Relaxed point defects in La4Cu4O4SeS3 (P4mm)

Each is one defect in a periodic cell, named by the atoms that it adds and removes. Nearby atoms may have rearranged, and its site needn't be the most stable one. Unless it was free, the lattice is the bulk crystal's, which may come from another functional.

La in place of one S atom (Cu16La17O16S11Se4, charge +2, atomic moments summing to 0.7 μB), loosely relaxed in r2SCAN:
64
Lattice="-11.3236 0 0 0 -11.3236 0 -5.6618 -5.6618 8.5961" pbc="T T T"
La -11.299 -11.303 -0.001
La -5.682 -11.304 0.002
O -4.212 -9.918 1.192
O -1.456 -9.922 1.184
O -4.212 -7.066 1.194
O -1.455 -7.065 1.191
O -4.248 -4.25 1.221
O -1.411 -4.251 1.216
O -9.921 -4.206 1.19
O -7.066 -4.205 1.185
O -9.921 -1.45 1.194
O -7.067 -1.449 1.19
O -4.248 -1.413 1.223
O -1.412 -1.415 1.221
O -9.865 -9.864 1.446
O -7.127 -9.857 1.434
O -9.867 -7.116 1.442
O -7.121 -7.117 1.444
La -8.492 -11.61 2.52
La -2.831 -11.369 2.475
La -11.622 -8.497 2.513
La -5.378 -8.492 2.522
La -2.831 -5.614 2.477
La -8.49 -5.362 2.517
La -11.371 -2.831 2.478
La -5.618 -2.829 2.475
La -8.51 -8.472 3.01
Se -11.294 -11.277 4.218
Se -5.713 -11.272 4.205
S -2.827 -8.493 4.236
Se -11.273 -5.713 4.213
Se -5.71 -5.692 4.216
S -8.493 -2.835 4.237
S -2.825 -2.839 4.164
Cu -4.206 -12.781 5.549
Cu -12.789 -12.796 5.57
Cu -9.901 -12.819 5.614
Cu -7.085 -12.812 5.637
Cu -12.814 -9.882 5.645
Cu -4.172 -9.899 5.638
Cu -9.732 -9.747 5.63
Cu -7.273 -9.712 5.623
Cu -7.24 -7.253 5.632
Cu -4.165 -7.082 5.611
Cu -12.769 -4.221 5.597
Cu -7.105 -4.174 5.646
Cu -4.191 -4.2 5.569
Cu -9.699 -7.289 5.656
Cu -12.795 -7.099 5.66
Cu -9.887 -4.19 5.662
S -8.493 -11.378 6.93
S -11.349 -8.498 6.945
S -5.608 -8.489 6.929
S -8.488 -5.638 6.945
S -11.373 -14.158 6.967
S -5.599 -14.157 6.963
S -14.155 -11.387 6.963
S -14.153 -5.614 6.967
La -14.144 -14.166 8.441
La -8.496 -14.151 8.477
La -14.158 -8.487 8.477
La -8.49 -8.497 8.53
La -16.956 -11.353 8.593
La -11.346 -11.348 8.595

La in place of one S atom (Cu16La17O16S11Se4, charge +4, atomic moments summing to 0.6 μB), relaxed in r2SCAN:
64
Lattice="-11.3236 0 0 0 -11.3236 0 -5.6618 -5.6618 8.5961" pbc="T T T"
La -11.299 -11.304 0.006
La -5.679 -11.306 0.009
La -11.294 -5.691 0.02
La -5.683 -5.686 0.007
O -4.203 -9.913 1.182
O -1.457 -9.915 1.177
O -4.207 -7.074 1.183
O -1.457 -7.075 1.187
O -4.251 -4.253 1.213
O -1.409 -4.253 1.212
O -9.909 -4.205 1.187
O -7.072 -4.204 1.178
O -9.911 -1.455 1.184
O -7.073 -1.458 1.182
O -4.251 -1.412 1.215
O -1.408 -1.412 1.213
O -9.849 -9.846 1.524
O -7.14 -9.845 1.5
O -9.849 -7.137 1.549
O -7.139 -7.137 1.527
La -8.488 -11.66 2.527
La -2.831 -11.383 2.48
La -11.684 -8.5 2.537
La -5.322 -8.498 2.528
La -2.834 -5.602 2.482
La -8.486 -5.303 2.539
La -11.385 -2.829 2.482
La -5.603 -2.83 2.48
La -8.511 -8.474 2.925
Se -11.284 -11.278 4.189
Se -5.714 -11.272 4.183
Se -11.281 -5.705 4.187
Se -5.708 -5.701 4.192
S -2.823 -2.839 4.181
S -2.837 -8.498 4.276
S -8.488 -2.825 4.275
Cu -4.209 -12.777 5.534
Cu -12.767 -12.775 5.576
Cu -9.924 -12.817 5.618
Cu -12.82 -9.923 5.63
Cu -9.782 -9.786 5.643
Cu -7.209 -9.777 5.648
Cu -9.785 -7.202 5.645
Cu -7.202 -7.206 5.646
Cu -4.169 -7.061 5.62
Cu -12.763 -4.221 5.589
Cu -7.063 -4.165 5.632
Cu -4.209 -4.217 5.577
Cu -7.036 -12.802 5.659
Cu -4.184 -9.951 5.66
Cu -12.802 -7.052 5.665
Cu -9.935 -4.184 5.666
S -8.489 -11.328 6.868
S -11.314 -8.498 6.867
S -5.658 -8.497 6.868
S -8.489 -5.672 6.867
S -11.378 -14.154 6.976
S -5.585 -14.156 6.976
S -14.153 -11.401 6.976
S -14.154 -5.607 6.976
La -14.136 -14.173 8.374
La -8.494 -14.152 8.455
La -14.157 -8.492 8.453
La -8.49 -8.497 8.532

La in place of one S atom (Cu16La17O16S11Se4, charge -2, atomic moments summing to 0.6 μB), loosely relaxed in r2SCAN:
64
Lattice="-11.3236 0 0 0 -11.3236 0 -5.6618 -5.6618 8.5961" pbc="T T T"
O -1.401 -7.056 1.022
O -4.199 -4.274 1.099
O -4.263 -9.947 1.226
O -1.404 -9.914 1.214
O -9.865 -7.079 1.178
O -7.085 -7.117 1.228
O -4.229 -7.089 1.206
O -9.862 -4.251 1.176
O -1.405 -4.257 1.169
O -7.067 -4.224 1.228
O -4.244 -1.39 1.216
O -1.418 -1.387 1.191
O -9.896 -9.92 1.268
O -7.082 -9.944 1.265
O -9.89 -1.407 1.255
O -7.062 -1.398 1.259
La -11.337 -8.458 2.419
La -11.343 -2.865 2.42
La -2.824 -11.313 2.517
La -5.653 -8.508 2.491
La -2.825 -5.671 2.516
La -8.474 -5.647 2.507
La -5.632 -2.839 2.459
La -8.499 -11.342 2.591
S -8.426 -8.315 3.929
S -8.385 -2.941 3.943
Se -11.409 -11.326 4.078
S -2.795 -8.428 4.065
Se -11.33 -5.65 4.123
Se -5.611 -5.659 4.123
S -2.818 -2.871 4.062
Se -5.581 -11.297 4.21
Cu -7.669 -9.934 5.426
Cu -4.145 -12.891 5.53
Cu -12.777 -9.771 5.535
Cu -9.804 -7.271 5.482
Cu -12.868 -4.239 5.53
Cu -12.758 -12.861 5.554
Cu -4.133 -9.746 5.553
Cu -7.09 -7.327 5.602
Cu -12.834 -7.075 5.574
Cu -4.136 -7.085 5.569
Cu -4.138 -4.248 5.576
Cu -7.067 -4.096 5.576
Cu -9.702 -3.892 5.584
Cu -7.655 -12.906 5.743
Cu -10.1 -10.113 5.962
Cu -10.045 -12.574 6.096
S -14.083 -11.321 6.823
S -8.471 -5.658 6.792
S -11.434 -14.301 6.895
S -5.504 -14.265 6.911
S -11.399 -8.359 6.883
S -5.497 -8.384 6.941
S -14.139 -5.662 6.964
La -8.224 -11.108 7.862
La -16.702 -11.356 8.411
La -8.528 -14.289 8.529
La -8.534 -8.282 8.456
La -16.936 -5.656 8.55
La -11.365 -5.656 8.549
La -14.128 -14.226 8.582
La -11.462 -11.359 8.564
La -14.126 -8.434 8.577

La in place of one Se atom (Cu16La17O16S12Se3, charge +1, atomic moments summing to 1.3 μB), loosely relaxed in r2SCAN:
64
Lattice="-11.3236 0 0 0 -11.3236 0 -5.6618 -5.6618 8.5961" pbc="T T T"
La -8.524 -8.525 0.008
La -2.797 -8.526 0.007
La -2.8 -2.801 0.008
O -7.024 -9.903 1.177
O -4.271 -9.893 1.191
O -9.904 -7.06 1.184
O -7.086 -7.087 1.217
O -4.245 -7.079 1.205
O -1.43 -7.052 1.191
O -9.901 -4.31 1.158
O -1.423 -4.302 1.173
O -7.082 -4.244 1.224
O -4.238 -4.238 1.216
O -7.016 -1.42 1.162
O -4.265 -1.42 1.184
O -9.915 -1.411 1.285
O -9.927 -9.956 1.416
O -1.366 -9.956 1.439
O -1.365 -1.398 1.415
La -8.204 -11.333 2.48
La -3.066 -11.307 2.536
La -5.649 -8.443 2.472
La -11.342 -8.254 2.539
La -8.462 -5.676 2.464
La -2.878 -5.673 2.47
La -11.314 -3.129 2.477
La -5.649 -2.863 2.464
La -11.191 -11.454 3.031
S -8.578 -2.746 4.146
S -8.54 -8.545 4.177
S -2.859 -8.457 4.153
Se -5.689 -5.635 4.19
S -2.781 -2.788 4.174
Se -5.661 -11.318 4.301
Se -11.325 -5.659 4.304
Cu -12.653 -12.577 5.529
Cu -12.568 -10.078 5.491
Cu -10.071 -10.004 5.538
Cu -4.104 -12.855 5.634
Cu -7.256 -12.844 5.627
Cu -10.143 -12.508 5.593
Cu -7.219 -9.793 5.649
Cu -4.061 -9.788 5.647
Cu -9.787 -7.217 5.643
Cu -7.161 -7.17 5.587
Cu -4.181 -7.144 5.595
Cu -4.154 -4.162 5.588
Cu -12.857 -4.105 5.65
Cu -9.799 -4.062 5.633
Cu -7.189 -4.133 5.565
Cu -12.865 -7.237 5.654
S -11.324 -14.172 6.947
S -5.673 -14.193 6.931
S -14.178 -11.319 6.944
S -8.476 -11.326 6.946
S -11.333 -8.467 6.941
S -5.668 -8.456 6.946
S -8.453 -5.65 6.933
S -14.198 -5.653 6.951
La -5.664 -11.361 8.434
La -11.289 -5.659 8.432
La -5.656 -5.667 8.449
La -11.325 -11.324 8.508
La -14.165 -8.482 8.573

La in place of one Se atom (Cu16La17O16S12Se3, charge +3), loosely relaxed in r2SCAN:
64
Lattice="-11.3236 0 0 0 -11.3236 0 -5.6618 -5.6618 8.5961" pbc="T T T"
La -8.508 -8.506 0.024
La -2.817 -8.507 0.028
La -8.505 -2.822 0.021
La -2.818 -2.819 0.023
O -7.043 -9.914 1.203
O -4.29 -9.91 1.204
O -7.085 -7.085 1.237
O -4.244 -7.082 1.236
O -9.91 -7.035 1.198
O -1.417 -7.036 1.205
O -9.914 -4.285 1.197
O -1.415 -4.283 1.204
O -7.085 -4.239 1.236
O -4.242 -4.24 1.238
O -7.04 -1.411 1.199
O -4.291 -1.416 1.2
O -9.963 -1.363 1.436
O -9.958 -9.951 1.466
O -1.378 -9.948 1.483
O -1.375 -1.368 1.469
La -8.179 -11.331 2.547
La -5.667 -8.44 2.496
La -8.443 -5.659 2.49
La -2.886 -5.661 2.495
La -11.319 -3.151 2.545
La -5.668 -2.885 2.496
La -3.174 -11.327 2.553
La -11.319 -8.15 2.551
La -11.343 -11.308 2.775
S -8.548 -8.549 4.193
S -2.785 -8.539 4.176
Se -5.668 -5.657 4.219
S -8.555 -2.769 4.175
S -2.776 -2.776 4.192
Se -5.667 -11.323 4.347
Se -11.323 -5.657 4.349
Cu -12.568 -12.571 5.505
Cu -10.077 -12.571 5.502
Cu -12.57 -10.076 5.511
Cu -10.077 -10.081 5.507
Cu -7.174 -7.174 5.585
Cu -4.141 -7.185 5.598
Cu -7.185 -4.139 5.578
Cu -4.15 -4.15 5.585
Cu -7.215 -12.874 5.666
Cu -4.109 -12.868 5.658
Cu -7.217 -9.778 5.665
Cu -4.099 -9.782 5.668
Cu -12.864 -7.227 5.67
Cu -9.778 -7.215 5.66
Cu -12.871 -4.107 5.666
Cu -9.772 -4.107 5.667
S -11.321 -14.145 6.914
S -14.137 -11.326 6.915
S -8.502 -11.327 6.913
S -11.321 -8.512 6.917
S -5.661 -14.215 6.972
S -5.66 -8.442 6.968
S -14.207 -5.666 6.968
S -8.433 -5.664 6.973
La -5.636 -5.687 8.238
La -5.667 -11.323 8.435
La -11.325 -5.66 8.43
La -11.321 -11.329 8.52

La in place of one Se atom (Cu16La17O16S12Se3, charge +5), relaxed in r2SCAN:
64
Lattice="-11.3236 0 0 0 -11.3236 0 -5.6618 -5.6618 8.5961" pbc="T T T"
La -8.528 -8.529 0.039
La -2.794 -8.529 0.046
La -8.523 -2.801 0.032
La -2.796 -2.798 0.041
O -7.042 -9.916 1.169
O -4.284 -9.915 1.171
O -7.083 -7.087 1.163
O -4.241 -7.084 1.166
O -9.911 -7.041 1.163
O -1.411 -7.04 1.172
O -9.913 -4.287 1.162
O -1.41 -4.284 1.169
O -7.083 -4.24 1.164
O -4.239 -4.241 1.166
O -7.038 -1.412 1.165
O -4.284 -1.414 1.166
O -9.997 -9.991 1.624
O -9.989 -1.337 1.573
O -1.334 -1.329 1.627
O -1.338 -9.989 1.665
La -5.667 -8.42 2.446
La -8.42 -5.66 2.438
La -2.907 -5.658 2.445
La -5.666 -2.905 2.442
La -8.145 -11.333 2.538
La -11.315 -3.183 2.537
La -3.209 -11.331 2.555
La -11.319 -8.117 2.553
La -11.344 -11.309 3.008
S -8.475 -8.475 4.126
S -2.86 -8.468 4.119
S -8.485 -2.842 4.107
S -2.851 -2.849 4.126
Se -5.667 -5.659 4.177
Se -5.673 -11.325 4.33
Se -11.323 -5.651 4.328
Cu -7.065 -12.932 5.644
Cu -4.262 -12.928 5.617
Cu -7.064 -9.711 5.614
Cu -4.27 -9.724 5.646
Cu -12.924 -7.058 5.643
Cu -9.718 -7.062 5.617
Cu -7.129 -7.12 5.606
Cu -4.192 -7.133 5.587
Cu -12.934 -4.258 5.613
Cu -9.717 -4.261 5.645
Cu -7.142 -4.184 5.558
Cu -4.203 -4.194 5.603
Cu -12.994 -13.002 5.706
Cu -9.65 -12.998 5.687
Cu -9.645 -9.653 5.707
Cu -13.009 -9.641 5.693
S -11.316 -14.094 6.784
S -14.09 -11.325 6.775
S -8.555 -11.332 6.784
S -11.324 -8.559 6.774
S -5.662 -14.244 7.017
S -5.663 -8.415 7.017
S -14.232 -5.662 7.015
S -8.405 -5.662 7.019
La -5.664 -11.327 8.418
La -11.322 -5.664 8.417
La -5.638 -5.681 8.392
La -11.32 -11.328 8.451

La in place of one Se atom (Cu16La17O16S12Se3, charge -1), loosely relaxed in r2SCAN:
64
Lattice="-11.3236 0 0 0 -11.3236 0 -5.6618 -5.6618 8.5961" pbc="T T T"
La -8.514 -8.522 0.026
La -2.815 -8.517 0.008
La -8.51 -2.813 0.017
La -2.816 -2.822 0.007
O -7.072 -9.893 1.248
O -4.312 -9.893 1.212
O -9.887 -7.067 1.239
O -7.065 -7.069 1.214
O -4.251 -7.08 1.202
O -1.434 -7.072 1.213
O -9.893 -4.304 1.209
O -1.403 -4.31 1.222
O -7.076 -4.25 1.212
O -4.253 -4.25 1.211
O -7.073 -1.427 1.221
O -4.311 -1.412 1.217
O -1.423 -1.436 1.247
O -9.967 -9.975 1.429
O -1.433 -9.943 1.437
O -9.939 -1.429 1.436
La -3.126 -11.284 2.517
La -5.68 -8.434 2.494
La -11.321 -8.306 2.54
La -8.434 -5.683 2.493
La -2.875 -5.678 2.475
La -11.279 -3.131 2.523
La -5.676 -2.869 2.488
La -8.316 -11.314 2.566
La -11.598 -11.609 3.123
S -2.848 -2.853 4.056
S -8.404 -8.398 4.168
S -2.916 -8.425 4.165
Se -5.641 -5.632 4.192
S -8.451 -2.906 4.198
Se -5.666 -11.326 4.34
Se -11.334 -5.666 4.318
Cu -10.085 -9.914 5.027
Cu -12.51 -9.869 5.202
Cu -9.821 -12.322 5.272
Cu -3.909 -12.816 5.572
Cu -4.221 -7.167 5.639
Cu -7.135 -4.206 5.641
Cu -4.135 -4.128 5.643
Cu -12.842 -3.946 5.587
Cu -7.214 -12.874 5.666
Cu -12.4 -12.412 5.715
Cu -7.387 -9.854 5.663
Cu -3.942 -9.856 5.682
Cu -9.84 -7.298 5.668
Cu -12.874 -7.225 5.674
Cu -7.121 -7.13 5.666
Cu -9.827 -4.043 5.717
S -11.387 -14.26 7.044
S -5.643 -14.227 6.987
S -8.401 -11.397 7.048
S -5.661 -8.481 6.972
S -11.374 -8.424 7.014
S -14.219 -5.663 6.968
S -8.469 -5.672 6.98
S -14.251 -11.39 7.087
La -5.662 -11.371 8.468
La -11.305 -11.312 8.474
La -11.369 -5.667 8.476
La -5.658 -5.679 8.528

La in place of one Se atom (Cu16La17O16S12Se3, charge -3), loosely relaxed in r2SCAN:
64
Lattice="-11.3236 0 0 0 -11.3236 0 -5.6618 -5.6618 8.5961" pbc="T T T"
La -8.528 -8.522 0.022
La -2.803 -8.525 0.027
La -2.808 -2.798 0.023
O -7.08 -9.904 1.25
O -1.4 -9.929 1.219
O -7.082 -7.069 1.196
O -4.262 -7.064 1.188
O -7.059 -4.267 1.206
O -4.254 -4.247 1.201
O -9.889 -1.436 1.185
O -9.928 -9.941 1.313
O -4.274 -9.9 1.275
O -9.915 -7.063 1.263
O -1.429 -7.051 1.274
O -9.892 -4.268 1.258
O -1.419 -4.243 1.253
O -7.052 -1.435 1.257
O -4.26 -1.412 1.275
O -1.383 -1.401 1.307
La -8.407 -11.361 2.526
La -5.679 -8.45 2.493
La -8.459 -5.66 2.501
La -2.873 -5.646 2.499
La -11.283 -2.911 2.533
La -5.665 -2.87 2.503
La -2.99 -11.337 2.619
La -11.31 -8.335 2.608
La -11.537 -11.119 3.222
S -8.39 -8.358 4.142
S -3.045 -8.28 4.09
Se -5.694 -5.632 4.182
S -8.367 -2.946 4.156
S -2.953 -2.933 4.155
Se -5.68 -11.311 4.3
Se -11.329 -5.645 4.306
Cu -9.943 -12.606 5.003
Cu -9.878 -10.09 5.226
Cu -12.425 -12.846 5.268
Cu -12.549 -10.208 5.581
Cu -7.276 -9.784 5.648
Cu -3.927 -9.784 5.596
Cu -12.826 -7.478 5.584
Cu -9.864 -3.947 5.649
Cu -7.319 -12.788 5.658
Cu -3.992 -12.807 5.659
Cu -9.854 -7.318 5.653
Cu -7.128 -7.119 5.659
Cu -4.23 -7.087 5.701
Cu -7.161 -4.166 5.722
Cu -4.205 -4.2 5.66
Cu -12.872 -4.103 5.655
S -5.652 -14.169 6.976
S -5.675 -8.471 6.97
S -14.183 -5.661 6.979
S -8.483 -5.672 6.972
S -11.394 -14.275 7.067
S -14.294 -11.278 7.075
S -8.383 -11.279 7.057
S -11.344 -8.363 7.092
La -11.309 -11.337 8.46
La -5.649 -5.679 8.479
La -5.674 -11.322 8.553
La -14.149 -8.499 8.574
La -11.321 -5.656 8.554

La in place of one Se atom (Cu16La17O16S12Se3, charge +2, atomic moments summing to 0.7 μB), loosely relaxed in r2SCAN:
64
Lattice="-11.3236 0 0 0 -11.3236 0 -5.6618 -5.6618 8.5961" pbc="T T T"
La -8.517 -8.518 0.021
La -2.804 -8.52 0.022
La -8.515 -2.808 0.024
La -2.807 -2.809 0.024
O -7.043 -9.906 1.192
O -4.291 -9.905 1.189
O -7.083 -7.084 1.244
O -4.244 -7.083 1.24
O -9.903 -7.034 1.185
O -1.422 -7.033 1.191
O -9.908 -4.28 1.187
O -1.42 -4.28 1.194
O -7.084 -4.243 1.239
O -4.243 -4.245 1.241
O -7.043 -1.419 1.188
O -4.29 -1.421 1.185
O -9.951 -9.949 1.428
O -1.38 -9.947 1.428
O -9.961 -1.364 1.423
O -1.374 -1.37 1.435
La -8.215 -11.327 2.525
La -3.126 -11.327 2.518
La -5.666 -8.463 2.484
La -11.323 -8.202 2.514
La -8.465 -5.658 2.48
La -2.864 -5.66 2.484
La -11.323 -3.109 2.528
La -5.667 -2.86 2.479
La -11.344 -11.294 2.946
S -8.566 -8.554 4.185
S -2.768 -8.556 4.177
Se -5.667 -5.66 4.229
S -8.567 -2.758 4.178
S -2.773 -2.759 4.183
Se -5.667 -11.321 4.325
Se -11.324 -5.66 4.322
Cu -12.575 -12.589 5.543
Cu -4.114 -12.855 5.644
Cu -10.086 -12.565 5.564
Cu -12.546 -10.102 5.598
Cu -10.062 -10.076 5.56
Cu -7.216 -9.779 5.646
Cu -9.793 -7.209 5.644
Cu -7.175 -7.172 5.589
Cu -4.148 -7.178 5.595
Cu -12.869 -4.108 5.641
Cu -7.177 -4.148 5.586
Cu -4.152 -4.148 5.586
Cu -7.216 -12.869 5.653
Cu -4.091 -9.798 5.655
Cu -12.86 -7.224 5.658
Cu -9.779 -4.108 5.652
S -11.326 -14.171 6.931
S -5.661 -14.196 6.95
S -14.149 -11.33 6.936
S -8.479 -11.323 6.933
S -11.32 -8.496 6.933
S -5.661 -8.455 6.946
S -14.192 -5.662 6.945
S -8.451 -5.666 6.951
La -5.666 -11.321 8.445
La -11.33 -5.66 8.445
La -5.645 -5.678 8.364
La -11.323 -11.331 8.532

La in place of one Se atom (Cu16La17O16S12Se3, charge +4, atomic moments summing to 0.6 μB), loosely relaxed in r2SCAN:
64
Lattice="-11.3236 0 0 0 -11.3236 0 -5.6618 -5.6618 8.5961" pbc="T T T"
La -8.509 -8.509 0.028
La -2.811 -8.512 0.034
La -8.507 -2.819 0.026
La -2.817 -2.818 0.026
O -7.039 -9.914 1.186
O -4.291 -9.91 1.187
O -7.086 -7.089 1.235
O -4.238 -7.088 1.235
O -9.909 -7.033 1.182
O -1.414 -7.034 1.19
O -9.911 -4.288 1.182
O -1.414 -4.286 1.186
O -7.087 -4.238 1.231
O -4.239 -4.24 1.235
O -7.036 -1.413 1.183
O -4.294 -1.418 1.181
O -9.971 -9.965 1.501
O -1.363 -9.962 1.524
O -9.972 -1.353 1.473
O -1.362 -1.354 1.5
La -8.168 -11.33 2.537
La -3.185 -11.33 2.541
La -5.667 -8.442 2.49
La -11.317 -8.142 2.541
La -8.442 -5.659 2.485
La -2.884 -5.659 2.49
La -11.318 -3.158 2.533
La -5.668 -2.884 2.488
La -11.343 -11.305 2.849
S -8.56 -8.553 4.179
S -2.773 -8.553 4.169
Se -5.666 -5.658 4.218
S -8.557 -2.768 4.172
S -2.771 -2.766 4.178
Se -5.67 -11.322 4.354
Se -11.326 -5.653 4.354
Cu -12.663 -12.667 5.537
Cu -9.983 -12.665 5.524
Cu -9.982 -9.985 5.538
Cu -12.682 -9.966 5.551
Cu -7.17 -7.172 5.589
Cu -4.153 -7.171 5.584
Cu -7.171 -4.152 5.586
Cu -4.152 -4.154 5.591
Cu -7.192 -12.888 5.681
Cu -4.142 -12.878 5.66
Cu -7.2 -9.766 5.663
Cu -4.129 -9.766 5.678
Cu -12.881 -7.196 5.677
Cu -9.77 -7.181 5.661
Cu -12.882 -4.126 5.661
Cu -9.759 -4.133 5.682
S -11.317 -14.093 6.861
S -14.088 -11.33 6.861
S -8.556 -11.332 6.862
S -11.319 -8.559 6.861
S -5.657 -14.212 6.975
S -5.659 -8.449 6.963
S -14.199 -5.666 6.963
S -8.435 -5.668 6.975
La -5.639 -5.687 8.29
La -5.664 -11.323 8.427
La -11.326 -5.661 8.424
La -11.32 -11.332 8.53

La in place of one Se atom (Cu16La17O16S12Se3, charge -2, atomic moments summing to 0.6 μB), loosely relaxed in r2SCAN:
64
Lattice="-11.3236 0 0 0 -11.3236 0 -5.6618 -5.6618 8.5961" pbc="T T T"
La -2.805 -8.525 0.017
La -8.512 -2.812 0.015
La -2.805 -2.81 0.025
O -7.058 -9.891 1.249
O -4.284 -9.905 1.243
O -9.883 -7.054 1.242
O -7.056 -7.062 1.21
O -4.252 -7.083 1.195
O -1.428 -7.074 1.235
O -9.904 -4.276 1.238
O -7.077 -4.252 1.205
O -4.257 -4.256 1.203
O -7.076 -1.422 1.234
O -4.287 -1.416 1.245
O -1.406 -1.418 1.243
O -9.91 -9.921 1.274
O -1.406 -4.288 1.251
O -1.406 -9.937 1.383
O -9.928 -1.404 1.363
La -8.366 -11.293 2.533
La -11.296 -8.357 2.514
La -5.671 -8.444 2.498
La -8.443 -5.674 2.493
La -2.876 -5.678 2.487
La -5.677 -2.865 2.492
La -3.064 -11.288 2.576
La -11.285 -3.062 2.578
La -11.583 -11.6 3.184
S -2.962 -2.946 4.077
S -8.397 -8.383 4.16
S -2.94 -8.396 4.159
Se -5.674 -5.652 4.18
S -8.436 -2.921 4.186
Se -5.677 -11.317 4.329
Se -11.339 -5.668 4.303
Cu -10.038 -9.919 4.97
Cu -12.482 -9.851 5.219
Cu -9.804 -12.34 5.288
Cu -3.937 -12.828 5.579
Cu -4.237 -7.141 5.642
Cu -7.143 -4.209 5.648
Cu -12.885 -3.952 5.595
Cu -7.217 -12.872 5.665
Cu -12.413 -12.457 5.71
Cu -7.385 -9.852 5.664
Cu -3.918 -9.857 5.669
Cu -9.864 -7.313 5.662
Cu -12.868 -7.222 5.662
Cu -7.118 -7.133 5.669
Cu -4.193 -4.183 5.66
Cu -9.825 -4.043 5.706
S -11.388 -14.298 7.047
S -5.668 -14.22 6.988
S -5.66 -8.492 6.967
S -11.388 -8.412 7.037
S -14.211 -5.679 6.973
S -8.478 -5.683 6.975
S -14.277 -11.393 7.089
S -8.39 -11.395 7.064
La -5.666 -11.353 8.506
La -11.306 -11.309 8.466
La -11.345 -5.673 8.515
La -5.649 -5.666 8.517
La -14.156 -14.164 8.588

La in place of one Cu atom (Cu15La17O16S12Se4, charge +2), loosely relaxed in r2SCAN:
64
Lattice="-11.3236 0 0 0 -11.3236 0 -5.6618 -5.6618 8.5961" pbc="T T T"
La -11.318 -11.318 0.014
La -2.777 -2.779 0.129
O -7.087 -9.926 1.203
O -4.258 -9.945 1.218
O -9.93 -7.084 1.207
O -7.088 -7.087 1.177
O -4.25 -7.091 1.213
O -1.424 -7.093 1.212
O -9.936 -4.252 1.204
O -4.253 -4.255 1.206
O -7.084 -4.247 1.202
O -7.084 -1.43 1.222
O -9.915 -9.911 1.276
O -1.429 -9.93 1.271
O -1.413 -4.266 1.252
O -9.925 -1.428 1.263
O -4.264 -1.416 1.253
O -1.416 -1.417 1.318
La -8.463 -11.373 2.411
La -11.382 -8.456 2.424
La -5.637 -8.49 2.411
La -8.492 -5.629 2.409
La -2.875 -11.321 2.524
La -2.855 -5.675 2.47
La -11.316 -2.875 2.517
La -5.674 -2.856 2.476
S -8.242 -8.223 4.013
S -2.881 -8.501 4.135
Se -5.632 -5.633 4.131
S -8.503 -2.878 4.131
S -2.863 -2.845 4.139
Se -11.418 -11.419 4.236
Se -5.728 -11.35 4.198
Se -11.362 -5.706 4.191
Cu -6.609 -9.431 5.291
Cu -9.475 -6.644 5.3
Cu -9.875 -12.928 5.602
Cu -7.097 -12.93 5.575
Cu -4.242 -12.851 5.594
Cu -4.133 -9.898 5.573
Cu -12.901 -9.845 5.601
La -9.712 -9.757 5.632
Cu -4.248 -7.173 5.581
Cu -12.931 -7.079 5.579
Cu -12.891 -4.239 5.602
Cu -9.874 -4.151 5.587
Cu -7.163 -4.24 5.582
Cu -4.2 -4.194 5.621
Cu -12.925 -12.932 5.7
Cu -6.965 -6.943 5.713
S -11.369 -14.228 6.924
S -5.669 -14.221 6.947
S -14.206 -11.362 6.923
S -8.464 -11.635 7.027
S -11.589 -8.457 6.994
S -5.653 -8.45 7.043
S -14.222 -5.68 6.95
S -8.461 -5.652 7.03
La -5.663 -11.348 8.538
La -11.346 -5.668 8.545
La -14.187 -14.183 8.562
La -8.498 -14.21 8.574
La -11.363 -11.373 8.589
La -14.189 -8.494 8.568

La in place of one Cu atom (Cu15La17O16S12Se4, charge +1, atomic moments summing to 0.5 μB), loosely relaxed in r2SCAN:
64
Lattice="-11.3236 0 0 0 -11.3236 0 -5.6618 -5.6618 8.5961" pbc="T T T"
La -0.01 -11.326 0.008
La -2.813 -2.8 0.119
O -7.082 -7.076 1.141
O -7.101 -9.921 1.21
O -4.261 -9.947 1.224
O -9.93 -7.095 1.216
O -4.25 -7.081 1.197
O -1.421 -7.104 1.236
O -9.94 -4.25 1.202
O -4.269 -4.263 1.215
O -7.079 -4.243 1.183
O -7.095 -1.426 1.235
O -9.924 -9.916 1.265
O -1.429 -9.933 1.282
O -1.421 -4.274 1.259
O -9.934 -1.429 1.26
O -4.279 -1.416 1.269
O -1.421 -1.414 1.317
La -8.498 -11.36 2.436
La -5.642 -8.475 2.389
La -8.485 -5.626 2.391
La -2.872 -11.328 2.532
La -11.368 -8.484 2.457
La -2.858 -5.682 2.475
La -11.328 -2.87 2.515
La -5.689 -2.855 2.484
S -8.181 -8.153 4.016
S -2.889 -8.497 4.124
Se -5.631 -5.626 4.138
S -8.503 -2.894 4.118
S -2.905 -2.879 4.121
Se -5.731 -11.34 4.201
Se -11.361 -5.705 4.188
Se -11.47 -11.486 4.29
Cu -6.534 -9.389 5.274
Cu -9.446 -6.603 5.298
Cu -9.857 -12.928 5.609
Cu -7.092 -12.936 5.577
Cu -4.248 -12.843 5.593
Cu -4.075 -9.906 5.579
Cu -12.857 -9.835 5.597
La -9.632 -9.735 5.579
Cu -4.25 -7.176 5.581
Cu -12.936 -7.078 5.584
Cu -12.904 -4.25 5.599
Cu -7.169 -4.239 5.584
Cu -4.206 -4.196 5.625
Cu -9.889 -4.137 5.589
Cu -12.964 -12.97 5.651
Cu -6.972 -6.951 5.724
S -11.384 -14.247 6.926
S -14.211 -11.373 6.931
S -5.665 -14.228 6.953
S -8.447 -11.673 7.021
S -11.586 -8.424 6.964
S -14.237 -5.678 6.959
S -5.633 -8.443 7.071
S -8.457 -5.627 7.056
La -14.191 -14.182 8.553
La -8.491 -14.208 8.582
La -11.352 -11.357 8.553
La -5.674 -11.356 8.553
La -14.184 -8.49 8.566
La -11.355 -5.673 8.556
